Relaxed surfaces of LaSc2O4 (Cmcm)

Miller indices refer to the conventional cell with roughly a = 3.2 Å, b = 10.6 Å, c = 10.4 Å. A slab's termination, or an adsorbate's site, needn't be the most stable one. Unless it was free, the lattice is the bulk crystal's, which may come from another functional.

A (130) slab with N added as an adsorbate (8 La, 1 N, 32 O and 16 Sc atoms), relaxed in RPBE with the first 34 atoms held:
57
Lattice="7.2205 0 0 0 10.724 0 0 0 24.5183" pbc="T T F"
O 2.025 8.043 6.548
La 6.928 8.043 6.643
O 4.856 6.509 7.08
O 4.856 9.577 7.08
Sc 2.706 6.21 7.273
Sc 2.706 9.876 7.273
O 0.466 5.554 7.486
O 0.466 10.532 7.486
Sc 5.624 0.635 7.758
Sc 5.624 4.727 7.758
O 3.439 1.089 7.91
La 1.703 2.681 7.853
O 3.439 4.273 7.91
O 6.395 2.681 8.027
O 7.114 8.043 8.997
La 4.676 8.043 9.058
O 2.645 6.551 9.387
O 2.645 9.535 9.387
Sc 0.509 6.069 9.552
Sc 0.509 10.017 9.552
O 5.609 0.036 9.794
O 5.609 5.326 9.794
Sc 3.415 0.735 10.056
Sc 3.415 4.627 10.056
O 1.3 1.179 10.199
O 1.3 4.183 10.199
O 4.096 2.681 10.544
La 6.579 2.681 10.518
La 2.399 8.043 11.501
O 4.883 8.043 11.474
O 0.458 6.541 11.819
O 0.458 9.545 11.819
Sc 5.564 6.097 11.962
Sc 5.564 9.989 11.962
O 3.354 5.451 12.215
O 3.348 10.679 12.202
O 6.319 1.215 12.408
Sc 1.155 0.701 12.468
Sc 1.274 4.688 12.47
O 6.309 4.161 12.634
O 1.903 2.673 12.985
La 4.341 2.555 13.063
O 5.41 9.74 13.959
O 2.656 8.029 14.09
O 5.495 6.405 14.178
Sc 3.325 10.04 14.243
Sc 3.417 5.996 14.257
O 1.368 0.214 14.403
O 1.22 5.026 14.584
Sc 6.321 4.53 14.69
O 4.125 4.145 14.864
La 7.193 8.362 14.884
O 3.974 1.097 15.061
Sc 6.094 0.549 15.359
La 1.893 2.569 15.356
O 6.847 2.648 15.445
N 6.701 9.761 16.381

A (130) slab with N added as an adsorbate (8 La, 1 N, 32 O and 16 Sc atoms), relaxed in RPBE with the first 34 atoms held:
57
Lattice="7.2205 0 0 0 10.724 0 0 0 24.5183" pbc="T T F"
O 2.025 8.043 6.548
La 6.928 8.043 6.643
O 4.856 6.509 7.08
O 4.856 9.577 7.08
Sc 2.706 6.21 7.273
Sc 2.706 9.876 7.273
O 0.466 5.554 7.486
O 0.466 10.532 7.486
Sc 5.624 0.635 7.758
Sc 5.624 4.727 7.758
O 3.439 1.089 7.91
La 1.703 2.681 7.853
O 3.439 4.273 7.91
O 6.395 2.681 8.027
O 7.114 8.043 8.997
La 4.676 8.043 9.058
O 2.645 6.551 9.387
O 2.645 9.535 9.387
Sc 0.509 6.069 9.552
Sc 0.509 10.017 9.552
O 5.609 0.036 9.794
O 5.609 5.326 9.794
Sc 3.415 0.735 10.056
Sc 3.415 4.627 10.056
O 1.3 1.179 10.199
O 1.3 4.183 10.199
O 4.096 2.681 10.544
La 6.579 2.681 10.518
La 2.399 8.043 11.501
O 4.883 8.043 11.474
O 0.458 6.541 11.819
O 0.458 9.545 11.819
Sc 5.564 6.097 11.962
Sc 5.564 9.989 11.962
O 3.414 10.667 12.212
O 3.374 5.365 12.255
Sc 1.136 0.753 12.438
O 6.292 1.21 12.376
Sc 1.272 4.662 12.483
O 6.319 4.15 12.633
O 1.876 2.643 12.829
La 4.159 2.624 13.07
O 2.635 7.959 14.122
O 5.465 9.804 14.097
O 5.539 6.406 14.186
Sc 3.37 9.845 14.199
Sc 3.423 5.874 14.3
O 1.453 10.615 14.252
O 1.21 5.195 14.488
Sc 6.414 4.505 14.665
O 4.289 4.114 14.828
La 0.143 8.549 14.756
O 6.703 2.359 15.51
Sc 5.692 0.573 15.623
O 3.669 0.488 15.719
La 1.432 1.17 16.216
N 7.142 10.193 16.46

A (130) slab (8 La, 32 O and 16 Sc atoms), relaxed in RPBE with the first 34 atoms held:
56
Lattice="7.2205 0 0 0 10.724 0 0 0 24.5183" pbc="T T F"
O 2.025 8.043 6.548
La 6.928 8.043 6.643
O 4.856 6.509 7.08
O 4.856 9.577 7.08
Sc 2.706 6.21 7.273
Sc 2.706 9.876 7.273
O 0.466 5.554 7.486
O 0.466 10.532 7.486
Sc 5.624 0.635 7.758
Sc 5.624 4.727 7.758
O 3.439 1.089 7.91
La 1.703 2.681 7.853
O 3.439 4.273 7.91
O 6.395 2.681 8.027
O 7.114 8.043 8.997
La 4.676 8.043 9.058
O 2.645 6.551 9.387
O 2.645 9.535 9.387
Sc 0.509 6.069 9.552
Sc 0.509 10.017 9.552
O 5.609 0.036 9.794
O 5.609 5.326 9.794
Sc 3.415 0.735 10.056
Sc 3.415 4.627 10.056
O 1.3 1.179 10.199
O 1.3 4.183 10.199
O 4.096 2.681 10.544
La 6.579 2.681 10.518
La 2.399 8.043 11.501
O 4.883 8.043 11.474
O 0.458 6.541 11.819
O 0.458 9.545 11.819
Sc 5.564 6.097 11.962
Sc 5.564 9.989 11.962
O 3.371 5.395 12.223
O 3.371 10.687 12.224
Sc 1.251 0.707 12.467
Sc 1.25 4.654 12.467
O 6.334 1.188 12.63
O 6.333 4.172 12.632
O 1.869 2.681 13.024
La 4.304 2.68 12.959
O 2.585 8.044 13.992
O 5.54 6.449 14.115
O 5.541 9.634 14.11
La 0.059 8.039 14.161
Sc 3.352 5.991 14.261
Sc 3.359 10.087 14.26
O 1.296 0.196 14.533
O 1.286 5.18 14.531
Sc 6.27 0.848 14.748
Sc 6.275 4.512 14.743
O 4.125 1.146 14.938
O 4.121 4.211 14.935
La 2.054 2.669 15.378
O 6.961 2.681 15.47
